Relaxed structures from a DFT study of N2H4 adsorbed on Mo(110) precovered with 1.1 PhEt per nm²

They can include metastable forms and reference structures, such as a clean host or a free molecule. Learned potentials proposed many of the starting structures, and made any amorphous part.

A slab (C16H24Mo100N2), relaxed in rev-vdW-DF2 with the first 50 atoms held:
142
Lattice="13.6343 0 0 -4.5448 12.8545 0 0 0 25" pbc="T T F"
Mo 0 0 6
Mo 2.727 0 6
Mo 5.454 0 6
Mo 8.181 0 6
Mo 10.907 0 6
Mo -0.909 2.571 6
Mo 1.818 2.571 6
Mo 4.545 2.571 6
Mo 7.272 2.571 6
Mo 9.998 2.571 6
Mo -1.818 5.142 6
Mo 0.909 5.142 6
Mo 3.636 5.142 6
Mo 6.363 5.142 6
Mo 9.089 5.142 6
Mo -2.727 7.713 6
Mo 0 7.713 6
Mo 2.727 7.713 6
Mo 5.454 7.713 6
Mo 8.181 7.713 6
Mo -3.636 10.284 6
Mo -0.909 10.284 6
Mo 1.818 10.284 6
Mo 4.545 10.284 6
Mo 7.272 10.284 6
Mo 0.909 1.286 8.226
Mo 3.636 1.286 8.226
Mo 6.363 1.286 8.226
Mo 9.089 1.286 8.226
Mo 11.816 1.286 8.226
Mo 0 3.856 8.226
Mo 2.727 3.856 8.226
Mo 5.454 3.856 8.226
Mo 8.181 3.856 8.226
Mo 10.907 3.856 8.226
Mo -0.909 6.427 8.226
Mo 1.818 6.427 8.226
Mo 4.545 6.427 8.226
Mo 7.272 6.427 8.226
Mo 9.999 6.427 8.226
Mo -1.818 8.998 8.226
Mo 0.909 8.998 8.226
Mo 3.636 8.998 8.226
Mo 6.363 8.998 8.226
Mo 9.089 8.998 8.226
Mo -2.727 11.569 8.226
Mo 0 11.569 8.226
Mo 2.727 11.569 8.226
Mo 5.454 11.569 8.226
Mo 8.181 11.569 8.226
Mo 5.455 0.006 10.443
Mo -0.902 2.569 10.442
Mo 1.826 2.558 10.444
Mo 6.356 5.131 10.446
Mo 2.734 7.725 10.429
Mo 8.191 7.712 10.436
Mo 4.53 10.294 10.44
Mo 6.366 12.844 10.439
Mo 8.173 0.009 10.461
Mo 13.631 0.001 10.452
Mo 4.549 2.574 10.47
Mo 7.283 2.572 10.454
Mo 10.004 2.56 10.461
Mo 0.925 5.131 10.455
Mo 9.072 5.138 10.458
Mo 11.802 5.149 10.456
Mo 3.615 5.158 10.46
Mo -2.727 7.733 10.454
Mo 0.021 7.701 10.458
Mo 5.466 7.711 10.46
Mo -3.63 10.291 10.458
Mo -0.905 10.275 10.465
Mo 1.801 10.296 10.464
Mo 7.277 10.275 10.466
Mo -1.806 12.836 10.479
Mo 5.457 3.91 12.538
Mo 0.883 1.28 12.586
Mo 9.151 1.279 12.568
Mo 11.831 1.276 12.616
Mo -0.024 3.827 12.571
Mo 10.94 3.829 12.582
Mo 8.214 3.857 12.591
Mo -0.897 6.379 12.573
Mo 4.544 6.454 12.559
Mo 0.931 8.929 12.574
Mo -1.793 8.969 12.574
Mo 3.641 8.995 12.586
Mo 6.308 9.031 12.604
Mo 2.728 11.541 12.65
Mo -2.78 11.559 12.575
Mo 5.47 11.573 12.592
Mo 8.161 11.579 12.591
Mo 3.613 1.306 12.654
Mo 6.4 1.308 12.701
Mo 2.732 3.852 12.67
Mo 1.798 6.442 12.693
Mo 7.277 6.433 12.679
Mo 10.037 6.406 12.737
Mo 9.086 8.966 12.687
Mo -0.012 11.566 12.749
C 7.466 8.118 14.584
C 4.071 0.203 14.741
C 1.477 11.542 14.75
C 4.964 1.36 14.771
C 8.468 5.873 14.781
C 7.267 6.682 14.849
C 2.368 12.7 14.778
C 6.379 1.172 14.929
N 2.583 4.48 14.884
N 1.889 5.773 14.884
C 9.796 6.463 14.921
C 9.912 7.905 14.894
H 6.584 8.75 14.854
C 8.758 8.751 14.869
C 0.04 11.71 14.949
H 0.885 5.581 15.034
H 3.046 0.374 15.085
H 4.557 2.309 15.13
H 3.568 4.672 15.109
H 8.377 4.824 15.11
H 1.886 10.6 15.129
H -2.652 10.824 15.1
H 3.396 12.546 15.121
H -2.771 8.326 15.236
H 8.787 9.731 15.349
H 6.982 1.945 15.405
H 10.59 5.875 15.386
H 5.186 6.734 15.362
H 2.178 3.845 15.587
H 5.969 5.15 15.585
H 2.243 6.393 15.626
H -0.394 9.734 15.639
C 6.115 6.239 15.721
C -0.635 10.772 15.935
C -2.142 10.938 16.08
H -2.417 11.922 16.488
H -2.556 10.175 16.755
H -0.166 10.928 16.928
C 6.338 6.566 17.204
H 6.458 7.65 17.352
H 7.248 6.073 17.579
H 5.49 6.231 17.821

A slab (C16H24Mo100N2), relaxed in rev-vdW-DF2 with the first 50 atoms held:
142
Lattice="13.6343 0 0 -4.5448 12.8545 0 0 0 25" pbc="T T F"
Mo 0 0 6
Mo 2.727 0 6
Mo 5.454 0 6
Mo 8.181 0 6
Mo 10.907 0 6
Mo -0.909 2.571 6
Mo 1.818 2.571 6
Mo 4.545 2.571 6
Mo 7.272 2.571 6
Mo 9.998 2.571 6
Mo -1.818 5.142 6
Mo 0.909 5.142 6
Mo 3.636 5.142 6
Mo 6.363 5.142 6
Mo 9.089 5.142 6
Mo -2.727 7.713 6
Mo 0 7.713 6
Mo 2.727 7.713 6
Mo 5.454 7.713 6
Mo 8.181 7.713 6
Mo -3.636 10.284 6
Mo -0.909 10.284 6
Mo 1.818 10.284 6
Mo 4.545 10.284 6
Mo 7.272 10.284 6
Mo 0.909 1.286 8.226
Mo 3.636 1.286 8.226
Mo 6.363 1.286 8.226
Mo 9.089 1.286 8.226
Mo 11.816 1.286 8.226
Mo 0 3.856 8.226
Mo 2.727 3.856 8.226
Mo 5.454 3.856 8.226
Mo 8.181 3.856 8.226
Mo 10.907 3.856 8.226
Mo -0.909 6.427 8.226
Mo 1.818 6.427 8.226
Mo 4.545 6.427 8.226
Mo 7.272 6.427 8.226
Mo 9.999 6.427 8.226
Mo -1.818 8.998 8.226
Mo 0.909 8.998 8.226
Mo 3.636 8.998 8.226
Mo 6.363 8.998 8.226
Mo 9.089 8.998 8.226
Mo -2.727 11.569 8.226
Mo 0 11.569 8.226
Mo 2.727 11.569 8.226
Mo 5.454 11.569 8.226
Mo 8.181 11.569 8.226
Mo 10.893 0.011 10.445
Mo 1.81 2.562 10.446
Mo 10.01 2.575 10.449
Mo -1.813 5.145 10.449
Mo 0.92 5.128 10.449
Mo 3.631 5.145 10.439
Mo 2.742 7.703 10.45
Mo 5.455 7.725 10.446
Mo 8.175 7.703 10.445
Mo -3.628 10.286 10.442
Mo 1.813 10.277 10.445
Mo 2.737 0.009 10.45
Mo 8.171 0.009 10.463
Mo -0.91 2.579 10.461
Mo 4.546 2.569 10.475
Mo 7.289 2.557 10.454
Mo 6.356 5.146 10.466
Mo 9.1 5.146 10.454
Mo 0 7.711 10.469
Mo 10.892 7.723 10.451
Mo -0.92 10.297 10.452
Mo 4.54 10.28 10.453
Mo 7.28 10.28 10.468
Mo 0.902 12.847 10.461
Mo -4.541 12.852 10.471
Mo 0.901 1.29 12.568
Mo 3.645 1.27 12.588
Mo 11.797 1.296 12.61
Mo 5.53 3.819 12.612
Mo -0.018 3.864 12.593
Mo 8.206 3.896 12.557
Mo 10.905 3.859 12.607
Mo -0.92 6.411 12.563
Mo 7.279 6.436 12.567
Mo 10.023 6.42 12.595
Mo 0.916 9.012 12.566
Mo 3.622 8.999 12.594
Mo 6.345 8.995 12.582
Mo 2.727 11.523 12.554
Mo 0.012 11.55 12.594
Mo 5.437 11.56 12.601
Mo 8.102 11.611 12.608
Mo 9.131 1.25 12.678
Mo 6.329 1.312 12.688
Mo 2.729 3.865 12.676
Mo 4.527 6.42 12.685
Mo 9.096 9.007 12.68
Mo -2.725 11.553 12.68
Mo 1.792 6.441 12.753
Mo -1.791 8.99 12.757
C 4.318 4.635 14.572
C 9.239 10.709 14.577
C 3.034 3.962 14.847
H 5.217 4.016 14.826
C 1.874 4.825 14.833
C 10.263 8.483 14.835
H 8.348 11.335 14.835
N 7.055 1.055 14.859
N 8.466 1.449 14.854
C 4.484 6.058 14.873
C 1.987 6.273 14.94
C 3.308 6.869 14.904
C -2.051 9.088 14.945
C 9.057 9.276 14.857
C -1.947 10.532 14.916
C -3.111 11.359 14.864
H 7.024 0.037 15.029
H 8.507 2.457 15.064
H 0.925 4.388 15.175
H 10.179 7.439 15.169
H 3.398 7.906 15.246
H 6.936 9.27 15.239
H 3.75 1.974 15.261
H 5.41 6.418 15.327
H -1.006 10.973 15.263
H -3.096 12.349 15.326
H 1.174 6.83 15.412
H -1.248 8.515 15.412
H 7.75 7.717 15.528
H 9.004 0.931 15.564
H 6.538 1.534 15.613
H 2.026 2.22 15.581
C 3.016 2.699 15.678
C 7.86 8.81 15.655
C 7.972 9.162 17.145
C 3.336 2.96 17.157
H 4.331 3.418 17.272
H 8.052 10.251 17.286
H 2.601 3.65 17.599
H 8.866 8.698 17.588
H 3.319 2.025 17.738
H 7.09 8.81 17.7

A slab (C16H24Mo100N2), relaxed in rev-vdW-DF2 with the first 50 atoms held:
142
Lattice="13.6343 0 0 -4.5448 12.8545 0 0 0 25" pbc="T T F"
Mo 0 0 6
Mo 2.727 0 6
Mo 5.454 0 6
Mo 8.181 0 6
Mo 10.907 0 6
Mo -0.909 2.571 6
Mo 1.818 2.571 6
Mo 4.545 2.571 6
Mo 7.272 2.571 6
Mo 9.998 2.571 6
Mo -1.818 5.142 6
Mo 0.909 5.142 6
Mo 3.636 5.142 6
Mo 6.363 5.142 6
Mo 9.089 5.142 6
Mo -2.727 7.713 6
Mo 0 7.713 6
Mo 2.727 7.713 6
Mo 5.454 7.713 6
Mo 8.181 7.713 6
Mo -3.636 10.284 6
Mo -0.909 10.284 6
Mo 1.818 10.284 6
Mo 4.545 10.284 6
Mo 7.272 10.284 6
Mo 0.909 1.286 8.226
Mo 3.636 1.286 8.226
Mo 6.363 1.286 8.226
Mo 9.089 1.286 8.226
Mo 11.816 1.286 8.226
Mo 0 3.856 8.226
Mo 2.727 3.856 8.226
Mo 5.454 3.856 8.226
Mo 8.181 3.856 8.226
Mo 10.907 3.856 8.226
Mo -0.909 6.427 8.226
Mo 1.818 6.427 8.226
Mo 4.545 6.427 8.226
Mo 7.272 6.427 8.226
Mo 9.999 6.427 8.226
Mo -1.818 8.998 8.226
Mo 0.909 8.998 8.226
Mo 3.636 8.998 8.226
Mo 6.363 8.998 8.226
Mo 9.089 8.998 8.226
Mo -2.727 11.569 8.226
Mo 0 11.569 8.226
Mo 2.727 11.569 8.226
Mo 5.454 11.569 8.226
Mo 8.181 11.569 8.226
Mo 7.272 2.571 10.433
Mo 3.632 5.147 10.444
Mo 9.087 5.146 10.437
Mo 0.908 5.152 10.442
Mo -2.72 7.721 10.447
Mo 2.73 7.715 10.445
Mo -0.916 10.275 10.447
Mo 7.268 10.281 10.445
Mo 6.366 12.85 10.444
Mo 9.091 12.845 10.442
Mo 0.911 12.85 10.437
Mo 2.726 0.001 10.473
Mo 8.172 0.019 10.459
Mo -0.891 2.562 10.454
Mo 1.8 2.58 10.454
Mo 4.556 2.57 10.471
Mo 9.987 2.572 10.471
Mo -1.817 5.141 10.473
Mo 6.371 5.123 10.459
Mo 0.005 7.71 10.472
Mo 5.473 7.704 10.456
Mo 8.199 7.712 10.454
Mo 1.8 10.284 10.454
Mo 4.525 10.292 10.456
Mo 9.993 10.286 10.472
Mo 9.113 1.249 12.584
Mo 3.603 1.344 12.598
Mo 11.797 1.258 12.568
Mo 10.94 3.798 12.598
Mo 2.746 3.884 12.568
Mo 5.43 3.892 12.584
Mo -0.884 6.416 12.598
Mo 1.828 6.432 12.608
Mo 4.512 6.446 12.585
Mo -1.818 8.998 12.568
Mo 0.927 8.985 12.59
Mo 3.649 8.98 12.588
Mo 6.35 9.017 12.588
Mo 9.072 9.011 12.59
Mo -2.752 11.581 12.598
Mo 5.486 11.55 12.585
Mo 8.17 11.564 12.608
Mo 0.924 1.262 12.681
Mo 6.37 1.265 12.671
Mo -0.015 3.88 12.681
Mo 8.173 3.877 12.671
Mo 9.991 6.423 12.687
Mo 7.24 6.461 12.733
Mo 2.759 11.536 12.733
Mo 0.008 11.573 12.687
C 4.803 0.482 14.567
C 9.739 4.659 14.567
H 3.931 1.132 14.827
H 10.611 4.009 14.828
C 8.762 6.905 14.824
C 1.237 11.091 14.824
C 7.246 0.258 14.866
C 6.096 1.11 14.857
N 0.794 1.922 14.876
N 0.113 3.219 14.877
C 8.446 4.032 14.857
C 7.296 4.884 14.867
C 9.956 6.09 14.854
C 7.428 6.328 14.921
C 2.57 11.669 14.92
C 0.042 11.906 14.854
H -0.886 3.029 15.05
H 1.793 2.111 15.052
H 8.205 0.673 15.202
H 6.337 4.469 15.202
H 8.861 7.943 15.173
H 1.138 10.053 15.172
H 6.131 2.089 15.339
H 8.41 3.053 15.339
H -1.583 6.039 15.341
H -2.053 11.957 15.342
H 6.634 6.911 15.391
H 3.364 11.086 15.392
H 0.417 1.298 15.605
H 0.488 3.841 15.607
H -2.363 7.599 15.623
H -1.273 10.397 15.623
C 11.121 6.509 15.723
C -1.122 11.486 15.724
C 10.916 6.136 17.198
C -0.916 11.858 17.199
H 3.757 0.091 17.319
H 10.786 5.049 17.317
H 10.017 6.624 17.604
H -0.016 11.371 17.604
H -1.856 6.447 17.808
H -1.778 11.546 17.809

A slab (C16H24Mo100N2), relaxed in rev-vdW-DF2 with the first 50 atoms held:
142
Lattice="13.6343 0 0 -4.5448 12.8545 0 0 0 25" pbc="T T F"
Mo 0 0 6
Mo 2.727 0 6
Mo 5.454 0 6
Mo 8.181 0 6
Mo 10.907 0 6
Mo -0.909 2.571 6
Mo 1.818 2.571 6
Mo 4.545 2.571 6
Mo 7.272 2.571 6
Mo 9.998 2.571 6
Mo -1.818 5.142 6
Mo 0.909 5.142 6
Mo 3.636 5.142 6
Mo 6.363 5.142 6
Mo 9.089 5.142 6
Mo -2.727 7.713 6
Mo 0 7.713 6
Mo 2.727 7.713 6
Mo 5.454 7.713 6
Mo 8.181 7.713 6
Mo -3.636 10.284 6
Mo -0.909 10.284 6
Mo 1.818 10.284 6
Mo 4.545 10.284 6
Mo 7.272 10.284 6
Mo 0.909 1.286 8.226
Mo 3.636 1.286 8.226
Mo 6.363 1.286 8.226
Mo 9.089 1.286 8.226
Mo 11.816 1.286 8.226
Mo 0 3.856 8.226
Mo 2.727 3.856 8.226
Mo 5.454 3.856 8.226
Mo 8.181 3.856 8.226
Mo 10.907 3.856 8.226
Mo -0.909 6.427 8.226
Mo 1.818 6.427 8.226
Mo 4.545 6.427 8.226
Mo 7.272 6.427 8.226
Mo 9.999 6.427 8.226
Mo -1.818 8.998 8.226
Mo 0.909 8.998 8.226
Mo 3.636 8.998 8.226
Mo 6.363 8.998 8.226
Mo 9.089 8.998 8.226
Mo -2.727 11.569 8.226
Mo 0 11.569 8.226
Mo 2.727 11.569 8.226
Mo 5.454 11.569 8.226
Mo 8.181 11.569 8.226
Mo 5.457 0.002 10.44
Mo -0.907 2.564 10.438
Mo 1.818 2.568 10.439
Mo 7.271 2.569 10.433
Mo 9.086 5.142 10.438
Mo -2.719 7.725 10.447
Mo 2.731 7.724 10.441
Mo -0.915 10.271 10.448
Mo 7.268 10.281 10.445
Mo 6.366 12.848 10.446
Mo 0.003 0.002 10.454
Mo 8.172 0.017 10.46
Mo 4.547 2.576 10.479
Mo 9.986 2.569 10.476
Mo 0.92 5.137 10.458
Mo 3.619 5.15 10.458
Mo 6.37 5.122 10.454
Mo 11.803 5.149 10.462
Mo 0.016 7.704 10.469
Mo 5.474 7.703 10.453
Mo 8.202 7.711 10.459
Mo 1.799 10.287 10.456
Mo 4.525 10.295 10.458
Mo 9.991 10.289 10.47
Mo -1.807 12.847 10.471
Mo 4.554 6.462 12.545
Mo 0.893 1.276 12.6
Mo 3.57 1.332 12.615
Mo 9.121 1.254 12.582
Mo 11.823 1.275 12.607
Mo -0.039 3.829 12.551
Mo 10.958 3.816 12.607
Mo 5.428 3.902 12.585
Mo -0.892 6.408 12.591
Mo -1.815 8.995 12.564
Mo 0.939 8.978 12.595
Mo 3.658 8.986 12.584
Mo 6.356 9.023 12.585
Mo 9.068 9.01 12.595
Mo -2.748 11.575 12.594
Mo 5.484 11.555 12.586
Mo 8.176 11.577 12.611
Mo 6.368 1.265 12.664
Mo 2.764 3.834 12.691
Mo 8.171 3.876 12.665
Mo 1.768 6.446 12.689
Mo 7.25 6.448 12.737
Mo 9.997 6.418 12.694
Mo 2.757 11.544 12.738
Mo 0.007 11.576 12.689
C 4.749 0.44 14.574
C 9.811 4.703 14.578
H 3.86 1.066 14.838
H 10.697 4.074 14.844
C 8.793 6.933 14.829
C 1.219 11.067 14.824
C 7.199 0.253 14.881
C 6.038 1.088 14.85
C 8.522 4.054 14.851
N 2.282 4.402 14.864
C 7.361 4.889 14.882
N 2.183 5.864 14.862
C 9.997 6.135 14.869
C 7.469 6.334 14.927
C 2.545 11.664 14.925
C 0.015 11.863 14.863
H 1.334 4.032 15.037
H 3.124 6.237 15.059
H 8.148 0.683 15.223
H 6.412 4.456 15.222
H 8.876 7.975 15.169
H 1.134 10.024 15.162
H 6.061 2.069 15.331
H 8.503 3.074 15.332
H -1.54 6.107 15.326
H -2.086 11.897 15.331
H 6.667 6.91 15.394
H 3.347 11.092 15.397
H 2.912 4.07 15.609
H 1.525 6.199 15.582
H -2.33 7.671 15.596
H -1.304 10.326 15.568
C 11.167 6.581 15.715
C -1.159 11.414 15.703
C 10.987 6.225 17.197
C -0.972 11.741 17.191
H 10.889 5.137 17.332
H -0.858 12.826 17.344
H 10.081 6.698 17.606
H -0.072 11.25 17.591
H -1.787 6.567 17.793
H -1.839 11.405 17.78
